Relaxed point defects in ZnBeSi2N4 (I-4)

Each is one defect in a periodic cell, named by the atoms that it adds and removes. Nearby atoms may have rearranged, and its site needn't be the most stable one. Unless it was free, the lattice is the bulk crystal's, which may come from another functional.

B in place of one Si atom (BBe12N48Si23Zn12, charge -1), loosely relaxed in r2SCAN:
96
Lattice="-6.3597 -6.3597 -4.1283 6.3597 -6.3597 -4.1283 4.2398 -4.2398 8.2566" pbc="T T T"
N 1.188 -11.576 -7.148
Be -0.002 -10.65 -6.137
N 0.908 -13.585 -5.154
N -3.256 -9.401 -5.215
N 0.985 -9.402 -5.223
Zn 2.085 -14.803 -4.157
Zn 2.083 -10.639 -4.107
Si -4.243 -8.474 -4.112
Si -0.001 -8.478 -4.128
Si 4.238 -8.476 -4.122
Zn -2.135 -6.364 -4.111
Zn 6.357 -6.36 -4.118
N 0.866 -11.81 -3.103
N 3.319 -13.708 -3.038
N -0.933 -9.456 -3.031
N 3.309 -9.468 -3.033
N -3.338 -7.489 -2.997
N 0.929 -7.49 -3.031
N 5.168 -7.503 -3.02
N -0.922 -5.215 -3.035
N 3.336 -5.223 -2.999
Be 2.073 -12.724 -2.118
Si -0.002 -10.651 -2.122
Si 4.237 -10.599 -2.064
Be -2.125 -8.483 -2.065
Be 2.126 -8.484 -2.071
Si 0.003 -6.354 -2.068
Be -2.127 -4.241 -2.061
Be 2.132 -4.24 -2.055
Be 6.357 -8.43 -2.011
Si -4.293 -6.359 -2.009
Si 4.288 -6.359 -2.012
N 3.103 -15.766 -1.103
N -1.144 -11.531 -1.112
N 3.093 -11.535 -1.118
N 1.135 -9.701 -1.136
N 5.372 -9.678 -1.098
N -1.135 -7.283 -1.108
N 3.098 -7.293 -1.101
N -3.098 -5.426 -1.102
N 1.139 -5.428 -1.102
N -1.14 -3.043 -1.101
N 5.447 -5.493 -1.028
Zn 4.229 -12.724 0
Si 2.118 -10.605 -0.017
Si 6.359 -10.597 0
Zn 0.008 -8.499 -0.026
Zn 4.278 -8.441 0.019
Si -2.121 -6.359 -0.004
Si 2.122 -6.361 -0.003
B 6.36 -6.359 -0.001
Zn 4.275 -4.278 -0.022
Zn 0.001 -4.232 0.009
N 5.496 -7.273 1.027
N 3.047 -13.863 1.116
N 1.193 -11.581 1.099
N 5.431 -11.582 1.102
N -1.19 -9.622 1.097
N 3.045 -9.617 1.085
N 7.295 -9.619 1.095
N 1.189 -7.348 1.095
N -1.192 -5.381 1.102
N 3.04 -5.374 1.095
N 1.188 -3.091 1.117
Si 6.364 -8.43 2.011
Be 4.291 -6.36 2.006
Si 2.119 -12.719 2.07
Si 6.357 -12.719 2.071
Be 0 -10.601 2.061
Be 4.243 -10.589 2.056
Be 8.474 -10.59 2.059
Si -2.122 -8.48 2.057
Si 2.122 -8.484 2.057
Be -0.002 -6.363 2.06
Si 2.121 -4.239 2.063
N 3.256 -11.783 3.029
N 7.5 -11.787 3.027
N 0.98 -9.406 3.027
N 5.233 -9.383 3.002
N -0.981 -7.556 3.026
N 3.266 -7.552 3.008
N 7.506 -7.554 3.025
N 0.979 -5.169 3.024
N 3.255 -3.31 3.027
Zn 6.371 -10.576 4.13
Si -0.004 -8.482 4.135
Si 4.247 -8.474 4.113
Si 8.481 -8.481 4.135
Zn 2.126 -6.363 4.118
Zn 6.36 -6.36 4.116
Si 4.241 -4.241 4.117
N 0.928 -7.496 5.231
N 5.169 -7.498 5.229
N 3.316 -5.221 5.227
Si 4.24 -6.359 6.192
N 5.379 -5.432 7.156

B in place of one Si atom (BBe12N48Si23Zn12, charge +1), loosely relaxed in r2SCAN:
96
Lattice="-6.3597 -6.3597 -4.1283 6.3597 -6.3597 -4.1283 4.2398 -4.2398 8.2566" pbc="T T T"
N 1.197 -11.573 -7.163
Be 0.005 -10.632 -6.181
N 0.911 -13.599 -5.235
N -3.249 -9.412 -5.223
N 0.98 -9.426 -5.209
Zn 2.082 -14.785 -4.171
Zn 2.174 -10.573 -4.203
Si -0.008 -8.484 -4.12
Si 4.237 -8.477 -4.132
Zn -2.127 -6.36 -4.125
N 3.31 -13.716 -3.023
N 0.562 -12.135 -2.983
N -0.941 -9.482 -3.037
N 3.297 -9.476 -3.023
N -3.322 -7.498 -3.016
N 0.928 -7.495 -3.031
N 5.16 -7.516 -3.03
N -0.917 -5.211 -3.049
N 3.324 -5.229 -3.005
Si -0.113 -10.659 -2.06
Si 4.24 -10.622 -2.072
Be -2.139 -8.476 -2.061
Be 2.091 -8.496 -2.095
Be 6.363 -8.452 -2.068
Si -4.274 -6.366 -2.064
Si 4.27 -6.365 -2.056
Si 0 -6.349 -2.07
Be -2.105 -4.23 -2.082
Be 2.125 -4.239 -2.055
Be 2.132 -12.823 -2.038
N 1.11 -9.751 -1.168
N 3.109 -15.771 -1.087
N 3.084 -11.552 -1.131
N 5.376 -9.669 -1.092
N -1.138 -7.287 -1.112
N 3.112 -7.276 -1.086
N -3.119 -5.457 -1.085
N 5.442 -5.487 -1.102
N 1.141 -5.428 -1.106
N -1.149 -3.052 -1.103
N 1.194 -13.905 -1.038
B 6.356 -6.367 -0.268
Zn 4.169 -8.534 -0.096
Si 2.155 -14.855 0.044
Zn 0 -12.717 0.031
Zn 4.24 -12.725 0.004
Si 2.102 -10.632 -0.022
Si 6.368 -10.593 0.01
Zn 0.003 -8.502 -0.027
Si -2.118 -6.378 0.005
Si 2.116 -6.346 0.005
Zn 4.269 -4.288 -0.043
Zn 0 -4.236 0
Si 2.123 -2.123 0.001
Zn 0.007 -0.01 0.005
N 3.072 -13.866 1.134
N 1.202 -11.582 1.112
N 5.433 -11.575 1.108
N -1.189 -9.616 1.11
N 3.044 -9.618 1.074
N 7.298 -9.592 1.093
N 1.187 -7.347 1.082
N 5.81 -6.938 1.141
N -1.191 -5.386 1.099
N 3.042 -5.362 1.103
N 1.185 -3.092 1.106
Be 4.252 -10.592 2.048
Si 2.117 -8.473 2.049
Si 2.132 -12.722 2.079
Si 6.359 -12.717 2.063
Be 0.002 -10.599 2.07
Be 8.485 -10.597 2.08
Si -2.114 -8.485 2.075
Si 6.467 -8.419 2.071
Be -0.002 -6.364 2.063
Be 4.218 -6.255 2.089
Si 2.113 -4.223 2.069
N 3.274 -11.782 3.029
N 7.486 -11.788 3.033
N 0.991 -9.398 3.021
N 5.247 -9.328 2.961
N -0.976 -7.546 3.026
N 3.276 -7.531 2.984
N 0.976 -5.161 3.027
N 3.245 -3.294 3.037
N 5.16 -5.173 3.085
Zn 6.351 -10.569 4.115
Si 0.005 -8.478 4.125
Si 4.249 -8.452 4.106
Zn 2.12 -6.358 4.123
Si 4.201 -4.217 4.165
N 0.93 -7.498 5.234
N 5.163 -7.494 5.234
N 3.289 -5.215 5.254
Si 4.234 -6.357 6.199
N 5.383 -5.436 7.153

B in place of one Si atom (BBe12N48Si23Zn12, charge +3), loosely relaxed in r2SCAN:
96
Lattice="-6.3597 -6.3597 -4.1283 6.3597 -6.3597 -4.1283 4.2398 -4.2398 8.2566" pbc="T T T"
N 1.179 -11.583 -7.13
Be -0.001 -10.597 -6.181
N -3.231 -9.413 -5.199
N 0.957 -9.397 -5.212
Zn 2.062 -10.577 -4.084
Si -4.221 -8.491 -4.1
Si 4.234 -8.482 -4.118
Si 0.008 -8.411 -4.139
Zn 6.364 -6.376 -4.099
Zn -2.13 -6.348 -4.112
Zn -2.049 -10.576 -4.049
N 0.727 -11.757 -3.076
N 3.329 -13.723 -3.004
N 3.287 -9.452 -3.016
N -3.305 -7.499 -2.993
N 5.163 -7.509 -3.01
N 0.925 -7.444 -3.028
N -0.946 -5.191 -3.015
N 3.303 -5.214 -3.016
N -0.862 -9.355 -2.926
N -0.077 -11.427 -2.121
Si 4.223 -10.599 -2.074
Be 6.357 -8.53 -2.082
Be 2.14 -8.387 -2.081
Si -4.248 -6.357 -2.051
Si 4.226 -6.359 -2.07
Si -0.008 -6.318 -2.06
B 0.093 -9.969 -1.992
Be -2.098 -8.4 -2.045
Be -2.135 -4.226 -2.041
Be 2.144 -4.244 -2.042
Be 2.326 -12.896 -1.896
N 3.1 -15.775 -1.085
N 3.038 -11.536 -1.136
N 5.372 -9.698 -1.108
N 1.134 -9.523 -1.122
N 3.096 -7.272 -1.104
N 7.342 -7.342 -1.112
N -1.154 -7.246 -1.088
N 1.139 -5.402 -1.1
N 5.374 -5.438 -1.087
N -1.137 -3.056 -1.081
N -3.156 -5.427 -1.045
Zn 4.175 -8.557 -0.058
Si 6.259 -6.518 -0.085
Zn 4.233 -12.697 0.026
Si 2.063 -10.583 -0.036
Si 6.354 -10.618 -0.003
Zn 8.469 -8.474 0.02
Zn -0.038 -8.399 0.042
Si 2.103 -6.353 -0.017
Si -2.129 -6.334 0.018
Zn 0 -4.241 0.029
N 3.035 -13.848 1.1
N 1.13 -11.571 1.059
N 5.424 -11.577 1.109
N -1.176 -9.605 1.15
N 2.996 -9.64 1.082
N 7.297 -9.64 1.102
N 5.375 -7.427 1.08
N 1.184 -7.322 1.113
N -1.202 -5.38 1.124
N 3.085 -5.419 1.108
N 1.228 -3.13 1.129
Be 4.054 -6.655 1.833
Si 2.105 -12.715 2.064
Si 6.352 -12.72 2.076
Be 0 -10.626 2.108
Be 4.217 -10.602 2.052
Be 8.405 -10.597 2.135
Si -2.105 -8.457 2.142
Si 2.07 -8.51 2.057
Si 6.345 -8.527 2.06
Be -0.001 -6.347 2.081
Si 2.131 -4.295 2.065
N 3.234 -11.772 3.015
N 7.49 -11.791 3.039
N 0.95 -9.42 3.037
N 5.206 -9.415 3.023
N 3.235 -7.579 3.001
N 7.506 -7.569 3.001
N 0.993 -5.179 3.038
N 3.342 -3.383 3.021
N -0.975 -7.534 3.062
Zn 6.357 -10.584 4.129
Si 4.223 -8.487 4.117
Zn 2.098 -6.399 4.126
Zn 6.386 -6.397 4.099
Si -0.004 -8.485 4.162
Si 8.479 -8.495 4.154
Si 4.005 -4.052 4.402
N 5.156 -7.457 5.179
N 0.923 -7.506 5.258
N 3.283 -5.266 5.269
Si 4.253 -6.383 6.234
N 5.387 -5.448 7.178

B in place of one Si atom (BBe12N48Si23Zn12, atomic moments summing to 0.7 μB), loosely relaxed in r2SCAN:
96
Lattice="-6.3597 -6.3597 -4.1283 6.3597 -6.3597 -4.1283 4.2398 -4.2398 8.2566" pbc="T T T"
N 1.188 -11.576 -7.154
Be -0.002 -10.642 -6.158
N 0.91 -13.59 -5.18
N -3.255 -9.404 -5.219
N 0.98 -9.416 -5.213
Zn 2.087 -14.8 -4.164
Zn 2.096 -10.632 -4.127
Si -0.006 -8.476 -4.125
Si 4.236 -8.481 -4.128
Zn -2.133 -6.363 -4.116
Zn 6.357 -6.365 -4.123
N 0.813 -11.864 -3.095
N 3.316 -13.71 -3.033
N -0.941 -9.459 -3.033
N 3.298 -9.475 -3.03
N -3.334 -7.492 -3.003
N 0.929 -7.492 -3.031
N 5.162 -7.512 -3.023
N -0.923 -5.215 -3.039
N 3.332 -5.224 -3.005
Be 2.102 -12.754 -2.1
Si -0.04 -10.636 -2.101
Si 4.24 -10.603 -2.064
Be -2.132 -8.478 -2.063
Be 2.117 -8.489 -2.075
Si 0.001 -6.352 -2.068
Be -2.124 -4.236 -2.067
Be 2.13 -4.24 -2.056
Be 6.357 -8.439 -2.03
Si -4.289 -6.362 -2.031
Si 4.282 -6.36 -2.03
N 3.101 -15.769 -1.101
N -1.155 -11.538 -1.103
N 3.093 -11.536 -1.12
N 1.129 -9.71 -1.146
N 5.372 -9.668 -1.086
N -1.137 -7.281 -1.108
N 3.11 -7.288 -1.089
N 5.443 -5.49 -1.052
N -3.114 -5.435 -1.09
N 1.14 -5.429 -1.103
N -1.144 -3.049 -1.104
B 6.358 -6.36 -0.105
Si 2.13 -14.843 0.012
Zn 0 -12.717 0.005
Zn 4.234 -12.726 -0.002
Si 2.116 -10.608 -0.018
Si 6.365 -10.6 0.004
Zn 0.005 -8.496 -0.026
Zn 4.262 -8.447 0.004
Si -2.12 -6.364 0
Si 2.119 -6.355 0
Zn 4.269 -4.278 -0.03
Zn 0 -4.234 0.005
Si 2.117 -2.118 0.011
N 5.544 -7.218 1.038
N 3.052 -13.863 1.117
N 1.199 -11.577 1.102
N 5.432 -11.584 1.104
N -1.188 -9.622 1.097
N 3.054 -9.61 1.081
N 7.299 -9.617 1.095
N 1.187 -7.346 1.09
N -1.192 -5.38 1.104
N 3.04 -5.371 1.098
N 1.185 -3.093 1.114
Si 6.398 -8.444 2.032
Be 4.258 -6.329 2.026
Si 2.122 -12.72 2.072
Si 6.358 -12.724 2.067
Be 0.002 -10.601 2.064
Be 4.246 -10.593 2.054
Be 8.479 -10.598 2.062
Si -2.12 -8.485 2.061
Si 2.118 -8.479 2.053
Be -0.002 -6.364 2.061
Si 2.118 -4.233 2.065
N 3.262 -11.782 3.027
N 7.494 -11.793 3.027
N 0.984 -9.404 3.023
N 5.236 -9.372 2.99
N -0.981 -7.554 3.022
N 3.267 -7.548 3.001
N 7.515 -7.544 3.032
N 0.977 -5.168 3.024
N 3.254 -3.307 3.03
Zn 6.365 -10.58 4.126
Si -0.005 -8.483 4.129
Si 4.247 -8.469 4.113
Zn 2.122 -6.364 4.119
Si 4.231 -4.236 4.129
N 0.927 -7.502 5.231
N 5.168 -7.499 5.23
N 3.31 -5.223 5.23
Si 4.24 -6.36 6.195
N 5.381 -5.434 7.154

B in place of one Si atom (BBe12N48Si23Zn12, charge +2, atomic moments summing to 0.8 μB), loosely relaxed in r2SCAN:
96
Lattice="-6.3597 -6.3597 -4.1283 6.3597 -6.3597 -4.1283 4.2398 -4.2398 8.2566" pbc="T T T"
N 1.19 -11.57 -7.17
Be 0.02 -10.605 -6.193
N 0.875 -13.572 -5.239
N -3.248 -9.415 -5.224
N 0.98 -9.425 -5.215
Zn 2.097 -14.807 -4.152
Zn 2.173 -10.566 -4.201
Si -0.001 -8.479 -4.125
Si 4.232 -8.484 -4.14
Zn -2.125 -6.358 -4.127
N -0.931 -9.494 -3.051
N 3.298 -13.708 -3.028
N 0.571 -12.126 -2.961
N 3.293 -9.475 -3.023
N -3.331 -7.495 -3.01
N 0.928 -7.5 -3.027
N 5.166 -7.525 -3.035
N -0.92 -5.211 -3.046
N 3.33 -5.237 -2.996
Si 4.232 -10.624 -2.072
Be -2.145 -8.467 -2.056
Be 2.086 -8.503 -2.095
Be 6.34 -8.485 -2.079
Si -0.002 -6.351 -2.07
Si 4.255 -6.394 -2.068
Si -4.261 -6.34 -2.078
Be -2.103 -4.225 -2.089
Be 2.118 -4.243 -2.054
Be 2.138 -12.828 -2.018
Si -0.11 -10.652 -2.045
N 1.109 -9.746 -1.163
N 3.107 -15.773 -1.09
N 3.079 -11.553 -1.128
N 5.372 -9.67 -1.096
N -1.144 -7.289 -1.114
N 3.117 -7.282 -1.081
N -3.126 -5.454 -1.084
N 5.477 -5.517 -1.108
N 1.141 -5.432 -1.105
N -1.151 -3.055 -1.106
N 1.195 -13.91 -1.03
B 6.357 -6.362 -0.192
Zn 4.178 -8.533 -0.077
Si 2.158 -14.861 0.049
Zn 4.238 -12.724 0.006
Si 2.102 -10.629 -0.016
Si 6.361 -10.597 0.003
Zn 0.003 -8.497 -0.022
Si -2.119 -6.374 0.003
Si 2.113 -6.352 0.004
Zn 4.255 -4.268 -0.028
Zn -0.002 -4.24 -0.003
Si 2.117 -2.12 0.002
N 3.074 -13.869 1.14
N 1.201 -11.582 1.114
N 5.433 -11.575 1.106
N -1.192 -9.612 1.11
N 3.045 -9.619 1.081
N 7.282 -9.578 1.079
N 1.187 -7.346 1.085
N -1.195 -5.386 1.098
N 3.053 -5.366 1.096
N 1.182 -3.092 1.108
N 5.781 -6.956 1.174
Si 2.131 -12.719 2.078
Si 6.362 -12.715 2.059
Be 0.002 -10.598 2.068
Be 4.249 -10.592 2.05
Be 8.492 -10.604 2.083
Si -2.116 -8.485 2.076
Si 2.118 -8.472 2.052
Si 6.46 -8.426 2.09
Be -0.002 -6.361 2.058
Be 4.215 -6.258 2.104
Si 2.109 -4.226 2.066
N 3.271 -11.783 3.033
N 7.488 -11.786 3.029
N 0.988 -9.399 3.021
N 5.246 -9.335 2.971
N -0.981 -7.543 3.022
N 3.276 -7.53 2.988
N 0.976 -5.162 3.023
N 3.241 -3.29 3.032
N 5.157 -5.167 3.088
Zn 6.349 -10.576 4.119
Si 0.005 -8.471 4.116
Si 4.247 -8.454 4.11
Zn 2.119 -6.357 4.123
Zn 6.359 -6.358 4.168
Si 4.201 -4.216 4.169
N 0.928 -7.497 5.231
N 5.162 -7.497 5.237
N 3.288 -5.213 5.254
Si 4.233 -6.359 6.197
N 5.385 -5.438 7.149
Zn 4.248 -4.253 8.247
